Relaxed surfaces of W3Mo (Fm-3m)

Miller indices refer to the conventional cell with roughly a = 6.4 Å. A slab's termination, or an adsorbate's site, needn't be the most stable one. Unless it was free, the lattice is the bulk crystal's, which may come from another functional.

A (110) slab (7 Mo and 21 W atoms), relaxed in r2SCAN:
28
Lattice="4.4751 0 0 0 6.3288 0 0 0 28.1654" pbc="T T F"
W 0 0 7.449
Mo 0 3.164 7.425
W 2.238 1.571 7.462
W 2.238 4.758 7.462
Mo 2.238 0 9.606
W 0 1.581 9.597
W 2.238 3.164 9.602
W 0 4.748 9.597
W 0 0 11.847
W 2.238 1.583 11.846
Mo 0 3.164 11.843
W 2.238 4.746 11.846
Mo 2.238 0 14.083
W 0 1.582 14.083
W 2.238 3.164 14.083
W 0 4.746 14.083
W 0 0 16.319
W 2.238 1.583 16.319
Mo 0 3.164 16.322
W 2.238 4.746 16.319
Mo 2.238 0 18.559
W 0 1.581 18.569
W 2.238 3.164 18.563
W 0 4.748 18.569
W 0 0 20.716
W 2.238 1.571 20.703
Mo 0 3.164 20.741
W 2.238 4.758 20.703

A (111) slab (4 Mo and 12 W atoms), relaxed in r2SCAN with the first 6 atoms held:
16
Lattice="4.4751 0 0 -2.2376 3.8756 0 0 0 28.4423" pbc="T T F"
W 0 0 11.937
W 0 2.584 12.851
W 2.238 1.292 13.764
Mo 0 0 14.678
W 0 2.584 15.591
W 2.238 1.292 16.505
Mo 0 2.584 7.622
W 2.238 1.292 8.367
W 0 0 9.092
W 0 2.584 10.108
Mo 2.238 1.292 10.992
W 0 0 17.455
Mo 0 2.584 18.326
W 2.238 1.292 19.393
W 0 0 20.091
W 0 2.584 20.788

A (331) slab (14 Mo and 42 W atoms), relaxed in r2SCAN:
56
Lattice="4.4751 0 0 0 19.5067 0 0 0 24.9035" pbc="T T F"
Mo 0 2.926 7.559
W 2.238 1.478 7.898
W 0 11.119 7.975
W 2.238 9.677 8.246
W 0 19.444 8.224
W 0 8.144 8.603
W 2.238 17.964 8.554
Mo 2.238 6.649 8.863
Mo 0 16.391 8.897
W 0 5.099 9.207
W 2.238 14.889 9.261
W 2.238 3.612 9.498
W 0 13.336 9.535
W 2.238 11.839 9.814
W 0 2.039 9.898
Mo 2.238 0.516 10.282
Mo 0 10.258 10.286
W 0 18.473 10.645
W 2.238 8.744 10.659
W 0 7.182 11.012
W 2.238 16.949 11.002
W 2.238 5.669 11.337
W 0 15.414 11.341
Mo 0 4.123 11.702
Mo 2.238 13.88 11.679
W 0 12.342 12.03
W 2.238 2.584 12.055
W 0 1.027 12.452
W 2.238 10.78 12.452
W 2.238 18.976 12.848
W 0 9.218 12.874
Mo 2.238 7.681 13.224
Mo 0 17.437 13.202
W 0 6.146 13.563
W 2.238 15.891 13.567
W 2.238 4.611 13.902
W 0 14.378 13.891
W 2.238 12.816 14.244
W 0 3.087 14.258
Mo 2.238 1.537 14.622
Mo 0 11.302 14.618
W 0 0.015 15.005
W 2.238 9.721 15.09
W 0 8.224 15.368
W 2.238 17.949 15.406
W 2.238 6.671 15.642
W 0 16.461 15.697
Mo 0 5.169 16.007
Mo 2.238 14.911 16.041
W 2.238 3.596 16.349
W 0 13.417 16.3
W 0 2.116 16.68
W 2.238 11.883 16.657
W 0 10.441 16.928
W 2.238 0.575 17.006
Mo 0 18.634 17.345

A (211) slab (8 Mo and 24 W atoms), relaxed in r2SCAN:
32
Lattice="4.4751 0 0 0 10.9618 0 0 0 23.783" pbc="T T F"
W 2.238 0.074 7.542
Mo 2.238 5.538 7.536
W 2.238 2.805 7.563
W 2.238 8.323 7.572
Mo 0 1.855 8.642
W 0 4.587 8.644
W 0 10.075 8.643
W 0 7.337 8.655
W 2.238 6.358 9.939
W 2.238 0.877 9.95
W 2.238 3.627 9.957
Mo 2.238 9.103 9.953
W 0 2.73 11.219
Mo 0 5.474 11.218
W 0 8.208 11.213
W 0 10.954 11.225
Mo 2.238 1.834 12.565
W 2.238 4.578 12.564
W 2.238 7.316 12.558
W 2.238 10.062 12.57
W 0 0.95 13.844
W 0 3.681 13.826
W 0 6.431 13.833
Mo 0 9.167 13.83
W 2.238 2.721 15.139
Mo 2.238 5.453 15.141
W 2.238 8.195 15.14
W 2.238 10.933 15.128
Mo 0 1.77 16.247
W 0 4.502 16.22
W 0 7.234 16.241
W 0 9.947 16.211
